Relaxed structures: Pm-3m CoAl(110) on P-62m Pt2Ge(10-10)

9 cells of CoAl(110) on 4 of Pt2Ge(10-10), with [1-1-2] along [1-210]; the film is strained by −2.7% and −3.0% in the plane and +1.2% along its normal. The learned potential PET-MAD placed the film on the substrate, for up to three pairs of terminations. DFT then relaxed up to 6 Å on each side of the interface, with the rest of the substrate held and the rest of the film rigid, and the same atoms of each slab alone.

The interface (54 Al, 54 Co, 24 Ge and 48 Pt atoms), relaxed in r2SCAN+rVV10:
180
Lattice="0 6.7115 0 -14.1922 0 0 0 0 35.84" pbc="T T F"
Pt -10.681 1.505 6.906
Pt -7.132 1.505 6.906
Pt -3.584 1.505 6.906
Pt -0.036 1.505 6.906
Ge -12.454 6.393 6.887
Ge -8.906 6.393 6.887
Ge -5.357 6.393 6.887
Ge -1.809 6.393 6.887
Pt -12.454 3.821 7.244
Pt -8.906 3.821 7.244
Pt -5.358 3.821 7.244
Pt -1.81 3.821 7.244
Pt -10.682 5.72 8.583
Pt -7.134 5.72 8.583
Pt -3.586 5.72 8.583
Pt -0.038 5.72 8.583
Ge -10.677 3.205 8.857
Ge -7.129 3.205 8.857
Ge -3.581 3.205 8.857
Ge -0.033 3.205 8.857
Pt -12.456 1.286 9.036
Pt -8.908 1.286 9.036
Pt -5.36 1.286 9.036
Pt -1.812 1.286 9.036
Pt -12.453 4.239 10.487
Pt -8.905 4.239 10.487
Pt -5.357 4.239 10.487
Pt -1.809 4.239 10.487
Ge -12.341 6.584 10.917
Ge -8.793 6.584 10.917
Ge -5.245 6.584 10.917
Ge -1.697 6.584 10.917
Pt -10.664 2.062 11.124
Pt -7.116 2.062 11.124
Pt -3.567 2.062 11.124
Pt -0.019 2.062 11.124
Pt -7.1 5.409 12.44
Pt -3.562 5.396 12.419
Pt -14.172 5.453 12.403
Pt -10.567 5.453 12.415
Ge -12.466 3.171 12.644
Ge -5.346 3.207 12.659
Ge -1.835 3.213 12.685
Ge -8.906 3.28 12.713
Pt -12.365 0.829 13.191
Pt -1.811 0.844 13.157
Pt -8.796 0.914 13.163
Pt -5.325 0.874 13.186
Pt -12.349 4.708 14.44
Pt -1.736 4.71 14.531
Pt -5.34 4.616 14.562
Pt -0.025 2.371 14.722
Pt -8.784 4.676 14.691
Ge -10.557 6.549 14.74
Ge -3.571 6.505 14.713
Pt -10.542 2.36 14.832
Ge -14.173 6.586 14.752
Ge -7.058 6.556 14.754
Pt -3.493 2.414 14.862
Pt -7.077 2.274 15.111
Ge -12.429 3.072 16.388
Pt -1.841 0.484 16.477
Pt -12.349 0.674 16.54
Pt -14.074 4.939 16.645
Pt -8.955 0.571 16.703
Pt -4.878 0.62 16.738
Ge -1.545 2.973 16.692
Ge -8.931 3.149 16.674
Ge -5.337 3.054 16.68
Pt -3.441 4.695 16.698
Pt -10.793 4.952 16.774
Pt -6.811 5.199 16.831
Al -13.49 1.669 18.713
Al -0.874 6.177 18.653
Co -11.12 1.69 18.784
Co -6.372 1.715 18.82
Co -1.644 1.747 18.837
Al -3.986 1.753 18.787
Co -4.886 3.974 18.809
Co -12.667 6.127 18.784
Al -10.294 6.206 18.797
Al -5.627 6.199 18.827
Co -3.266 6.235 18.779
Al -8.739 1.692 18.896
Al -11.909 3.927 18.859
Co -9.537 3.908 18.854
Al -7.221 3.923 18.901
Al -2.469 3.982 18.885
Co -7.968 6.182 18.909
Co -0.074 3.902 18.951
Al -11.903 0.568 20.789
Al -7.162 0.586 20.841
Al -2.436 0.589 20.802
Co -0.072 0.562 20.807
Co -12.693 2.791 20.85
Al -10.34 2.805 20.829
Al -5.598 2.822 20.821
Al -13.475 5.053 20.832
Al -8.757 5.058 20.85
Al -4.023 5.084 20.819
Co -1.657 5.077 20.842
Co -9.54 0.576 20.876
Co -4.796 0.597 20.856
Co -7.967 2.815 20.877
Co -3.243 2.834 20.853
Al -0.869 2.806 20.851
Co -11.109 5.052 20.861
Co -6.384 5.062 20.881
Al -13.478 1.687 22.851
Co -11.116 1.691 22.856
Al -8.752 1.695 22.875
Co -6.382 1.704 22.858
Al -4.016 1.704 22.864
Co -1.653 1.7 22.855
Al -11.903 3.928 22.86
Co -9.537 3.932 22.862
Al -7.168 3.939 22.874
Co -4.803 3.941 22.857
Al -2.439 3.946 22.857
Co -0.074 3.933 22.861
Co -12.689 6.168 22.855
Al -10.328 6.17 22.87
Co -7.957 6.174 22.869
Al -5.588 6.18 22.869
Co -3.224 6.182 22.858
Al -0.859 6.176 22.851
Al -11.901 0.58 24.89
Co -9.535 0.58 24.875
Al -7.17 0.58 24.89
Co -4.804 0.58 24.875
Al -2.439 0.58 24.89
Co -0.074 0.58 24.875
Co -12.689 2.817 24.875
Al -10.324 2.817 24.89
Co -7.958 2.817 24.875
Al -5.593 2.817 24.89
Co -3.227 2.817 24.875
Al -0.862 2.817 24.89
Al -13.478 5.054 24.89
Co -11.112 5.055 24.875
Al -8.747 5.054 24.89
Co -6.381 5.055 24.875
Al -4.016 5.054 24.89
Co -1.651 5.055 24.875
Al -13.477 1.699 26.898
Co -11.112 1.699 26.86
Al -8.746 1.699 26.898
Co -6.381 1.699 26.86
Al -4.016 1.699 26.898
Co -1.651 1.699 26.86
Al -11.9 3.936 26.898
Co -9.535 3.936 26.86
Al -7.17 3.936 26.898
Co -4.804 3.936 26.86
Al -2.439 3.936 26.898
Co -0.074 3.936 26.86
Co -12.689 6.173 26.86
Al -10.323 6.173 26.898
Co -7.958 6.173 26.86
Al -5.593 6.173 26.898
Co -3.228 6.173 26.86
Al -0.862 6.173 26.898
Co -9.534 0.581 28.809
Co -4.803 0.581 28.809
Co -0.073 0.581 28.809
Co -12.688 2.818 28.809
Co -7.957 2.818 28.809
Co -3.226 2.818 28.809
Co -11.111 5.056 28.809
Co -6.38 5.056 28.809
Co -1.649 5.056 28.809
Al -11.9 0.584 29.007
Al -7.17 0.584 29.007
Al -2.439 0.584 29.007
Al -10.323 2.821 29.007
Al -5.593 2.821 29.007
Al -0.862 2.821 29.007
Al -13.477 5.058 29.007
Al -8.746 5.058 29.007
Al -4.016 5.058 29.007

The strained slab of Pm-3m CoAl(110) alone (54 Al and 54 Co atoms), relaxed in r2SCAN+rVV10:
108
Lattice="0 6.7115 0 -14.1922 0 0 0 0 24" pbc="T T F"
Al -13.45 1.686 6.792
Al -8.719 1.686 6.792
Al -3.988 1.686 6.792
Al -11.873 3.923 6.792
Al -7.142 3.923 6.792
Al -2.411 3.923 6.792
Al -10.296 6.16 6.792
Al -5.565 6.16 6.792
Al -0.835 6.16 6.792
Co -11.085 1.686 7.034
Co -6.354 1.686 7.034
Co -1.623 1.686 7.034
Co -9.508 3.923 7.034
Co -4.777 3.923 7.034
Co -0.046 3.923 7.034
Co -12.661 6.16 7.034
Co -7.931 6.16 7.034
Co -3.2 6.16 7.034
Al -11.873 0.567 8.953
Co -9.508 0.567 8.975
Al -7.142 0.567 8.953
Co -4.777 0.567 8.975
Al -2.411 0.567 8.953
Co -0.046 0.567 8.975
Co -12.661 2.805 8.975
Al -10.296 2.805 8.953
Co -7.931 2.805 8.975
Al -5.565 2.805 8.953
Co -3.2 2.805 8.975
Al -0.835 2.805 8.953
Al -13.45 5.042 8.953
Co -11.084 5.042 8.975
Al -8.719 5.042 8.953
Co -6.354 5.042 8.975
Al -3.988 5.042 8.953
Co -1.623 5.042 8.975
Al -13.45 1.686 10.97
Co -11.084 1.686 10.988
Al -8.719 1.686 10.97
Co -6.354 1.686 10.988
Al -3.988 1.686 10.97
Co -1.623 1.686 10.988
Al -11.873 3.923 10.97
Co -9.508 3.923 10.988
Al -7.142 3.923 10.97
Co -4.777 3.923 10.988
Al -2.411 3.923 10.97
Co -0.046 3.923 10.988
Co -12.661 6.16 10.988
Al -10.296 6.16 10.97
Co -7.931 6.16 10.988
Al -5.565 6.16 10.97
Co -3.2 6.16 10.988
Al -0.835 6.16 10.97
Al -11.873 0.567 13.009
Co -9.507 0.568 12.994
Al -7.142 0.567 13.009
Co -4.777 0.568 12.994
Al -2.412 0.567 13.009
Co -0.046 0.568 12.994
Co -12.661 2.805 12.994
Al -10.296 2.804 13.009
Co -7.931 2.805 12.994
Al -5.565 2.804 13.009
Co -3.2 2.805 12.994
Al -0.835 2.804 13.009
Al -13.45 5.042 13.009
Co -11.084 5.042 12.994
Al -8.719 5.042 13.009
Co -6.354 5.042 12.994
Al -3.989 5.042 13.009
Co -1.623 5.042 12.994
Al -13.45 1.686 15.017
Co -11.084 1.686 14.979
Al -8.719 1.686 15.017
Co -6.354 1.686 14.979
Al -3.988 1.686 15.017
Co -1.623 1.686 14.979
Al -11.873 3.924 15.017
Co -9.508 3.923 14.979
Al -7.142 3.924 15.017
Co -4.777 3.923 14.979
Al -2.411 3.924 15.017
Co -0.046 3.923 14.979
Co -12.661 6.16 14.979
Al -10.296 6.161 15.017
Co -7.931 6.16 14.979
Al -5.565 6.161 15.017
Co -3.2 6.16 14.979
Al -0.834 6.161 15.017
Co -9.506 0.569 16.929
Co -4.776 0.569 16.929
Co -0.045 0.569 16.929
Co -12.66 2.806 16.929
Co -7.929 2.806 16.929
Co -3.199 2.806 16.929
Co -11.083 5.043 16.929
Co -6.353 5.043 16.929
Co -1.622 5.043 16.929
Al -11.873 0.571 17.127
Al -7.142 0.571 17.127
Al -2.411 0.571 17.127
Al -10.296 2.808 17.127
Al -5.565 2.808 17.127
Al -0.834 2.808 17.127
Al -13.45 5.045 17.127
Al -8.719 5.045 17.127
Al -3.988 5.045 17.127
